Relaxed structures: amorphous Zn80Mg11Ga9 oxide

A learned potential made each cell by melting and quenching, and DFT then relaxed it at 0 K.

A cell of the glass, with its volume free (Ga4Mg6O51Zn39), relaxed in r2SCAN+rVV10:
100
Lattice="10.6637 0 0 0 10.6637 0 0 0 10.6637" pbc="T T T"
Mg 4.988 2.675 0.126
O 9.159 0.538 0.18
O 0.311 2.758 0.564
Zn 2.095 3.326 0.616
Zn 7.875 2.026 0.729
O 1.84 10.374 0.662
Zn 6.588 4.926 0.798
O 0.119 5.645 0.789
O 6.123 8.96 0.765
O 9.968 8.268 0.853
Zn 6.083 0.155 1.049
Zn 0.334 0.938 1.051
Zn 9.557 4.183 1.305
O 4.366 0.955 1.368
Zn 3.524 5.562 1.506
O 8.132 5.731 1.48
Zn 9.014 9.755 1.564
O 6.264 3.048 1.672
O 5.248 6.015 2.086
O 3.276 3.422 2.206
Zn 3.059 10.368 2.218
Zn 0.379 6.858 2.277
Zn 5.535 7.949 2.265
O 7.57 0.274 2.364
O 10.359 0.142 2.695
Zn 4.646 2.191 2.929
O 2.226 5.877 2.949
O 8.991 3.075 3.012
O 3.967 8.87 3.015
Mg 8.063 6.431 3.243
Zn 7.081 3.336 3.415
Mg 9.023 1.203 3.545
Ga 2.512 4.21 3.738
O 6.977 7.965 3.691
O 1.092 8.182 3.708
O 9.9 6.119 3.774
Zn 2.892 7.459 3.884
Zn 6.979 9.858 3.873
Zn 0.921 10.045 3.942
O 2.699 0.481 4.043
Zn 5.167 5.58 4.013
Zn 10.048 4.212 4.25
O 7.042 5.077 4.31
O 5.772 2.291 4.502
O 1.105 3.367 4.493
O 3.937 4.355 4.906
Zn 3.788 9.715 4.912
O 8.151 0.354 5.077
O 4.339 7.016 5.137
Zn 0.174 7.133 5.111
Zn 1.624 1.708 5.222
O 5.65 9.793 5.434
O 0.31 0.265 5.597
Zn 6.068 7.864 5.57
Zn 6.471 0.948 5.763
Ga 7.699 5.037 6.041
Zn 9.341 9.98 6.036
O 9.406 4.453 6.082
Zn 5.016 3.301 6.285
O 1.446 6.339 6.43
Zn 3.382 5.866 6.467
O 9.934 8.267 6.495
O 7.23 6.756 6.655
O 2.874 9.405 6.728
O 2.297 1.521 7.118
O 6.636 4.126 7.234
Zn 0.113 5.061 7.229
Zn 1.24 10.437 7.246
Zn 3.913 0.356 7.286
O 5.483 1.505 7.302
O 3.622 4.131 7.536
Zn 8.685 7.455 7.807
Zn 0.786 7.779 7.75
O 4.531 6.691 8.097
O 8.887 1.825 8.249
Ga 2.429 2.952 8.27
Mg 6.314 5.839 8.314
Zn 3.579 8.327 8.406
O 7.758 9.666 8.519
O 0.901 3.941 8.629
O 10.204 6.416 8.649
Zn 6.177 0.165 8.662
O 0.131 9.987 8.746
Mg 7.21 2.959 8.798
Ga 9.158 0.19 9.017
O 4.368 10.047 9.014
Zn 4.024 5.157 9.196
O 1.915 7.742 9.343
Zn 10.045 2.962 9.404
O 7.617 6.823 9.392
O 5.706 4.366 9.821
Mg 1.11 5.851 9.804
O 3.191 2.313 9.866
Zn 6.998 8.477 9.93
O 6.403 1.457 10.078
Zn 3.319 0.386 10.273
O 8.437 3.597 10.335
Zn 0.788 8.956 10.406
O 2.735 5.08 10.552
Zn 9.153 6.579 10.647

A cell of the glass, with its volume free (Ga4Mg5O50Zn39), relaxed in r2SCAN+rVV10:
98
Lattice="10.7131 0 0 0 10.7131 0 0 0 10.7131" pbc="T T T"
O 2.286 1.063 0.13
Zn 6.345 8.587 0.099
Zn 9.05 10.242 0.138
Zn 6.714 5.198 0.187
Zn 9.87 2.604 0.391
O 8.179 3.883 0.547
Zn 4.439 3.686 0.561
Zn 3.113 7.7 0.628
O 5.28 1.905 0.656
O 1.683 9.123 0.825
Zn 1.372 5.095 0.898
O 8.645 1.227 0.951
O 9.407 8.601 1.195
O 4.968 7.594 1.314
O 0.31 3.575 1.642
Zn 2.253 0.013 1.79
O 5.546 4.687 1.798
O 2.004 6.638 1.824
Zn 9.281 4.696 1.926
Mg 0.388 7.888 1.905
O 6.617 9.75 1.925
Zn 5.651 0.764 2.147
Zn 8.124 8.809 2.633
Zn 4.958 8.94 2.733
O 3.997 10.607 2.729
Zn 8.319 1.536 2.831
O 10.053 6.176 2.825
Zn 5.112 6.293 2.849
Zn 0.832 2.615 3.132
Zn 6.615 3.859 3.185
O 1.591 0.968 3.367
O 8.529 3.534 3.448
O 6.438 1.846 3.571
Zn 2.271 7.27 3.645
O 0.702 8.622 3.739
O 4.13 7.741 4.048
O 9.471 0.729 4.168
Zn 3.309 0.652 4.336
Ga 0.17 5.444 4.308
O 6.224 5.479 4.281
O 7.95 8.265 4.435
Mg 0.571 10.475 4.556
O 0.286 3.601 4.743
O 1.955 5.671 4.682
Zn 9.899 8.176 4.877
Zn 9.264 2.731 5.029
Mg 7.862 6.346 4.973
Zn 5.84 2.108 5.346
O 9.776 6.292 5.561
Zn 3.338 8.549 5.647
O 2.316 10.235 5.673
Zn 8.614 0.159 5.775
O 4.14 1.472 5.824
Zn 5.582 5.274 6.15
Zn 6.539 8.502 6.308
O 10.163 9.605 6.292
Zn 1.054 3.478 6.515
O 6.333 3.456 6.546
Zn 2.562 5.824 6.528
O 9.081 1.926 6.749
O 6.91 6.654 6.689
O 1.828 7.595 6.753
O 4.731 8.752 6.929
O 1.273 1.69 6.957
O 7.431 10.055 6.976
Ga 2.936 0.888 7.147
Zn 1.147 9.365 7.132
Zn 0.053 6.751 7.221
O 4.027 4.921 7.256
Zn 7.85 3.065 7.742
O 0.901 4.977 7.665
Zn 10.424 1.396 8.083
Mg 5.111 3.18 8.134
Mg 9.015 9.346 8.12
O 8.699 4.658 8.303
Zn 7.78 6.38 8.36
O 9.519 7.506 8.444
O 2.505 10.066 8.356
O 3.622 1.959 8.573
Ga 3.947 8.822 8.573
Zn 6.588 0.018 8.664
O 6.702 1.92 8.852
Ga 10.355 4.659 9.058
Zn 3.888 5.527 9.178
O 10.303 10.522 9.183
O 0.1 2.855 9.436
O 3.41 7.335 9.462
O 5.435 4.421 9.635
Zn 2.082 2.666 9.719
O 7.729 9.528 9.672
O 5.029 9.871 9.683
Zn 1.326 10.233 9.996
Zn 4.145 0.829 10.165
O 7.329 6.864 10.245
Zn 9.264 7.253 10.434
O 2.774 4.316 10.486
O 10.525 5.736 10.537
Zn 7.099 2.325 10.699

A cell of the glass, with its volume free (Ga4Mg6O51Zn39), relaxed in r2SCAN+rVV10:
100
Lattice="10.622 0 0 0 10.622 0 0 0 10.622" pbc="T T T"
O 3.162 4.085 0.097
Ga 0.385 1.291 0.326
Zn 4.545 5.376 0.398
Zn 8.328 9.121 0.428
O 2.078 0.641 0.641
O 6.786 7.756 0.754
O 0.078 3.053 0.889
O 6.222 4.501 0.855
O 9.8 0.085 1.079
Zn 7.485 5.999 1.115
Zn 2.272 9.333 1.064
Zn 8.271 1.38 1.284
Zn 1.894 3.733 1.425
Zn 2.174 6.692 1.378
Zn 5.293 0.538 1.547
O 7.094 10.437 1.478
Zn 10.244 7.14 1.621
O 4.036 6.712 1.695
Zn 5.184 8.311 1.712
O 3.933 9.787 2.059
O 1.002 5.391 2.199
Mg 9.746 4.147 2.316
O 1.078 8.294 2.285
Zn 6.151 3.322 2.388
O 8.061 2.858 2.474
O 8.908 5.938 2.463
Mg 2.775 0.973 2.562
Zn 10.345 9.997 2.843
O 4.754 1.865 2.894
O 2.252 2.8 3.096
Zn 7.367 9.387 3.106
O 9.067 8.551 3.383
Zn 4.647 6.414 3.522
O 5.313 4.62 3.635
O 6.005 7.869 3.566
O 1.417 0.019 3.666
Zn 2.008 8.706 4.016
Mg 3.858 3.415 4.071
Zn 1.51 5.656 4.089
Ga 9.072 6.843 4.095
Mg 8.612 2.393 4.283
O 10.026 3.744 4.323
O 6.61 0.015 4.407
O 9.39 0.604 4.435
O 2.978 7.027 4.387
Zn 1.079 2.947 4.613
Zn 5.052 0.996 4.713
Zn 5.442 8.963 4.943
O 0 6.389 5.042
Zn 6.503 4.672 5.122
O 8.003 5.986 5.315
Ga 0.318 0.178 5.397
O 2.542 4.357 5.413
O 4.65 2.555 5.712
O 1.077 9.131 5.748
Mg 7.956 0.032 5.811
O 7.648 3.239 5.775
O 4.214 10.007 5.933
O 1.247 1.664 6.094
Zn 9.388 4.612 6.052
Zn 3.417 6.056 6.124
O 5.349 5.858 6.33
Zn 6.957 7.058 6.499
Zn 0.644 7.361 6.549
O 7.078 8.936 6.477
Zn 2.978 2.757 6.663
Zn 2.683 9.277 6.906
Zn 6.202 2.635 6.966
O 9.57 10.621 7.036
O 2.496 7.273 7.3
O 6.867 0.89 7.45
Zn 5.587 10.018 7.403
Zn 8.671 9.006 7.811
O 9.836 4.775 7.945
Zn 1.226 1.085 7.978
O 10.024 7.647 7.982
Zn 5.694 5.413 8.206
O 3.034 1.882 8.346
Zn 8.824 1.135 8.411
O 7.354 6.685 8.41
O 5.762 3.561 8.629
O 1.761 9.917 8.578
O 4.644 9.241 8.895
Ga 9.099 6.253 8.952
Zn 3.37 7.603 9.007
O 10.557 1.784 9.188
O 7.567 9.568 9.303
Zn 0.563 8.498 9.377
Zn 3.383 0.151 9.503
Zn 6.519 0.587 9.546
O 4.838 6.513 9.478
Mg 6.214 7.988 9.497
Zn 4.126 2.86 9.647
Zn 10.061 3.672 9.586
O 7.95 1.92 10
Zn 7.195 3.699 9.999
O 4.9 1.155 10.357
O 8.726 4.998 10.353
O 2.083 7.842 10.416
O 9.677 7.729 10.51

A cell of the glass, with its volume free (Ga6Mg4O52Zn39), relaxed in r2SCAN+rVV10:
101
Lattice="10.6822 0 0 0 10.6822 0 0 0 10.6822" pbc="T T T"
O 1.073 1.751 0.118
O 0.929 4.685 0.096
Zn 3.551 8.13 0.143
Zn 4.105 2.779 0.19
Zn 2.752 5.248 0.392
O 6.479 9.651 0.649
O 9.95 9.854 0.602
Mg 0.43 8.269 0.761
O 7.13 6.552 0.863
O 9.816 6.865 0.879
O 3.328 9.783 1.243
Zn 8.173 10.264 1.226
O 3.957 6.561 1.329
Zn 6.896 2.572 1.527
Zn 10.293 5.19 1.551
O 5.045 1.709 1.67
O 2.96 3.487 1.74
Mg 1.143 2.65 1.834
Zn 5.087 10.496 1.89
Zn 5.726 5.957 2.088
O 5.931 4.101 2.168
Mg 8.264 7.396 2.264
O 7.982 1.231 2.415
O 10.138 3.593 2.496
O 0.922 8.508 2.682
Zn 10.352 10.063 2.654
O 0.486 1.029 2.927
Ga 4.454 3.209 2.869
Zn 2.753 9.228 3.023
O 8.604 9.27 3.043
Zn 3.141 6.336 3.058
Zn 9.498 1.967 3.398
O 1.343 5.771 3.589
O 9.319 6.26 3.571
O 6.56 7.066 3.602
O 5.542 9.973 3.712
Ga 0.208 7.235 3.839
Zn 7.414 10.626 3.882
O 4.096 4.905 4.05
Zn 10.407 4.491 4.202
O 3.668 7.788 4.295
Ga 5.472 8.277 4.469
O 2.816 10.425 4.482
Zn 1.558 1.163 4.555
O 4.479 2.496 4.585
O 1.225 3.02 4.706
Zn 7.717 5.871 4.719
Zn 2.424 4.409 4.845
O 6.96 4.068 4.925
Zn 4.561 0.626 5.047
O 9.359 1.991 5.427
O 6.765 0.933 5.485
Ga 5.153 4.162 5.492
O 0.361 7.896 5.539
Ga 7.625 2.567 5.767
Zn 1.757 9.321 5.773
O 10.168 4.71 6.123
Zn 3.537 6.803 6.125
O 0.894 0.346 6.297
O 5.833 8.731 6.321
Zn 0.262 2.938 6.437
O 5.193 5.881 6.445
O 8.208 6.585 6.474
O 2.354 5.314 6.605
Zn 0.655 6.174 6.711
Zn 9.445 8.048 6.817
Zn 6.968 10.299 6.939
O 3.976 0.398 6.984
Zn 9.801 0.547 6.952
O 2.739 8.274 7.105
O 4.672 3.441 7.211
Zn 6.52 7.11 7.209
O 8.73 9.714 7.19
O 7.572 3.297 7.471
Zn 8.7 4.957 7.469
Zn 4.305 9.271 7.598
Zn 2.159 0.841 7.745
Mg 4.95 1.719 7.984
O 1.426 2.712 7.965
Zn 2.854 3.996 7.972
O 10.665 7.234 8.192
Zn 5.314 4.907 8.408
O 6.629 0.814 8.529
Zn 1.533 8.366 8.641
O 9.59 1.572 8.746
Ga 7.867 2.219 8.954
O 6.595 6.219 8.952
O 1.521 10.25 9.123
O 9.368 4.635 9.27
O 4.843 8.723 9.403
Zn 0.29 3.184 9.582
O 4.08 1.215 9.698
O 3.845 4.371 9.656
Zn 10.585 6.13 9.778
Zn 5.545 10.577 9.917
Zn 10.561 0.392 9.966
Zn 7.703 5.106 10.304
O 1.813 7.46 10.349
Zn 6.293 7.732 10.297
O 7.199 3.158 10.376
Zn 2.522 0.418 10.65

A cell of the glass, with its volume free (Ga4Mg6O51Zn39), relaxed in r2SCAN+rVV10:
100
Lattice="10.6535 0 0 0 10.6535 0 0 0 10.6535" pbc="T T T"
O 8.869 2.397 0.039
O 10.579 5.381 0.246
Ga 4.618 6.933 0.159
Zn 7.187 9.152 0.296
O 7.423 4.64 0.484
O 0.7 8.667 0.537
Zn 1.702 4.538 0.651
O 3.942 8.587 0.715
Zn 9.983 7.225 0.802
Zn 2.162 7.521 0.904
Mg 10.31 1.527 1.01
Zn 9.267 4.17 1.064
O 3.14 0.452 1.315
O 3.603 3.87 1.533
Zn 1.452 10.183 1.526
O 0.911 2.899 1.76
O 5.321 6.358 1.759
O 6.512 9.306 2.033
Zn 2.783 2.202 2.114
Zn 6.469 4.8 2.156
Zn 4.551 9.692 2.249
O 10.262 0.195 2.444
O 2.18 6.493 2.56
O 9.531 7.381 2.631
Zn 3.817 5.404 2.703
O 9.329 4.169 3.006
O 6.191 3.217 3.205
Mg 6.215 7.588 3.242
Zn 10.453 8.849 3.227
O 1.778 9.379 3.322
Zn 0.47 3.531 3.531
Zn 7.035 10.428 3.507
O 6.988 5.84 3.803
Zn 8.93 6.002 3.794
Ga 2.595 7.763 3.816
O 4.363 8.27 3.826
O 4.96 0.202 3.912
Zn 7.978 3.124 3.897
O 2.977 2.135 4.094
Zn 2.955 0.085 4.168
Ga 9.814 0.595 4.239
Zn 5.025 2.117 4.26
O 8.049 1.163 4.373
O 4.035 5.274 4.639
O 6.999 8.826 4.651
O 0.189 1.902 4.977
O 10.037 9.583 5.034
Zn 5.928 4.73 5.074
O 0.969 4.451 5.161
Zn 2.887 3.88 5.255
Mg 5.289 9.432 5.347
O 1.909 7.477 5.519
O 9.348 6.67 5.629
Zn 8.515 8.485 5.728
O 8.442 3.663 5.817
Zn 1.78 1.531 5.992
O 5.626 2.897 6.005
Zn 0.538 6.184 6.028
Zn 3.762 6.66 6.057
O 2.399 10.384 6.053
Zn 10.301 3.375 6.245
Zn 0.924 9.091 6.265
Zn 7.365 2.107 6.375
Zn 8.213 5.429 6.661
O 6.315 5.764 6.745
O 4.546 8.272 6.73
O 5.434 0.179 6.901
O 2.858 2.785 6.895
Mg 4.611 1.977 7.53
Mg 3.626 9.847 7.526
O 3.571 5.529 7.636
Zn 6.065 7.534 7.604
O 7.593 8.758 7.551
O 10.528 8.947 7.849
O 0.958 5.865 7.917
O 7.956 1.216 7.989
Zn 2.094 4.216 7.996
O 10.595 3.149 8.121
Ga 6.804 10.39 8.083
Zn 5.306 4.947 8.169
O 8.674 5.89 8.493
Zn 9.15 7.849 8.479
Zn 2.478 6.924 8.613
O 3.567 0.784 8.812
Zn 9.612 1.667 8.913
O 2.66 8.809 8.876
Zn 10.283 4.926 8.988
O 5.524 3.219 9.121
Zn 1.989 1.606 9.438
O 5.759 6.637 9.405
Zn 0.89 9.469 9.371
O 2.351 3.432 9.774
O 6.073 10.117 9.758
O 0.405 0.691 9.985
Mg 7.535 6.192 10.025
Zn 7.182 2.969 10.056
Zn 4.053 10.151 10.182
Zn 4.174 3.558 10.42
O 2.961 6.118 10.437
O 8.466 7.88 10.39

A cell of the glass, with its volume free (Ga4Mg5O50Zn39), relaxed in r2SCAN+rVV10:
98
Lattice="10.7133 0 0 0 10.7133 0 0 0 10.7133" pbc="T T T"
Mg 5.163 4.539 0.045
Zn 1.405 9.827 0.048
O 10.044 2.774 0.304
Zn 0.087 4.477 0.384
Zn 8.043 2.46 0.539
Zn 5.953 0.07 0.603
Ga 10.07 7.318 0.581
O 5.843 8.825 0.65
O 8.457 8.275 0.674
O 10.528 0.078 0.799
Zn 3.994 8.37 0.762
O 9.262 5.603 0.918
O 6.376 5.871 0.852
Zn 8.769 10.148 1.177
Ga 1.932 6.297 1.308
O 2.365 1.79 1.438
O 3.663 6.639 1.606
O 2.572 9.471 1.569
Zn 0.444 1.699 1.651
Zn 6.942 7.626 1.744
O 4.669 3.825 1.987
O 1.37 4.644 2.006
O 0.56 7.314 2.22
Mg 3.425 0.381 2.261
O 5.337 0.688 2.341
O 7.692 3.1 2.389
Zn 2.825 3.418 2.424
Zn 7.988 5.129 2.411
Zn 5.115 5.666 2.568
Zn 5.861 2.524 2.838
O 8.041 10.209 2.987
Zn 1.525 8.933 3.144
O 6.855 6.495 3.3
O 10.625 1.684 3.47
Zn 0.338 5.558 3.456
Zn 6.327 10.423 3.685
Zn 9.09 2.867 3.757
O 9.354 4.804 3.91
O 2.844 10.708 4.038
Zn 9.349 0.153 4.156
O 2.417 2.749 4.243
Ga 1.383 0.995 4.445
O 0.276 9.892 4.439
O 4.636 5.372 4.606
O 5.591 2.244 4.87
O 2.371 8.073 4.867
O 1.481 5.283 5.036
Zn 3.093 6.355 4.967
Zn 4.172 3.52 5.086
Zn 6.478 5.964 5.076
O 8.661 1.721 5.339
O 5.552 9.872 5.315
Zn 3.553 9.515 5.396
Ga 1.557 3.447 5.802
Zn 9.205 5.081 5.828
Zn 0.548 8.472 5.755
Zn 7.108 2.641 6.102
O 1.049 1.54 6.204
Zn 5.005 0.929 6.257
O 7.381 4.542 6.312
O 10.087 6.898 6.314
O 6.956 7.171 6.439
O 3.152 3.526 6.749
O 10.635 3.959 6.742
Zn 9.934 2.061 6.782
Zn 6.33 8.927 6.783
Zn 0.878 5.81 6.899
O 3.569 10.622 7.054
Zn 8.657 7.482 7.425
Mg 1.727 0.264 7.537
O 0.881 9.19 7.499
O 6.377 1.529 7.601
Zn 6.631 5.64 7.791
O 2.454 6.324 7.826
O 8.086 9.282 8.185
O 9.597 0.908 8.275
Zn 3.414 4.586 8.286
O 5.516 8.665 8.491
Zn 9.991 9.598 8.49
Mg 7.72 0.495 8.623
Zn 4.188 7.256 8.682
O 5.051 5.576 8.846
Zn 1.442 7.632 8.925
Zn 4.148 10.023 8.851
O 7.952 6.546 8.981
Zn 5.5 2.36 9.143
O 1.658 0.676 9.436
O 3.867 3.396 9.747
O 3.058 8.534 9.702
Mg 7.088 8.237 9.75
Zn 10.55 1.303 9.87
O 4.667 0.744 10.014
O 0.047 8.521 9.986
O 6.844 3.494 10.089
Zn 2.971 1.813 10.302
Zn 7.786 5.224 10.339
O 0.966 6.117 10.436
O 7.691 0.614 10.614
